Relaxed structures: F-43m LiAlSi(110) on Pn-3m Cu2O(110)

1 cell of LiAlSi(110) on 1 of Cu2O(110), with [1-10] along [001]; the film is strained by +1.5% and +1.5% in the plane and −0.4% along its normal. The learned potential PET-MAD placed the film on the substrate, for up to three pairs of terminations. DFT then relaxed up to 6 Å on each side of the interface, with the rest of the substrate held and the rest of the film rigid, and the same atoms of each slab alone.

The strained slab of F-43m LiAlSi(110) alone (11 Al, 11 Li and 11 Si atoms), relaxed in r2SCAN+rVV10:
33
Lattice="4.2398 0 0 0 5.996 0 0 0 34.56" pbc="T T F"
Li 0.149 3.986 6.559
Si 2.269 5.581 6.84
Al 0.149 0.735 7.347
Si 0.149 2.659 8.929
Al 2.268 4.14 8.926
Li 2.269 1.168 9.037
Al 0.148 1.084 11.045
Li 0.148 4.105 11.046
Si 2.268 5.59 11.052
Li 2.269 1.114 13.122
Si 0.147 2.599 13.12
Al 2.267 4.098 13.121
Al 0.147 1.1 15.202
Li 0.149 4.112 15.202
Si 2.267 5.597 15.201
Li 2.269 1.114 17.283
Si 0.147 2.599 17.281
Al 2.267 4.098 17.282
Al 0.147 1.1 19.363
Li 0.149 4.112 19.363
Si 2.267 5.597 19.362
Li 2.269 1.114 21.444
Si 0.147 2.599 21.442
Al 2.267 4.098 21.443
Al 0.149 1.084 23.521
Li 0.149 4.112 23.505
Si 2.268 5.588 23.492
Li 2.27 1.162 25.524
Si 0.15 2.659 25.604
Al 2.271 4.151 25.627
Al 0.15 0.71 27.169
Si 2.269 5.588 27.698
Li 0.148 3.98 27.964
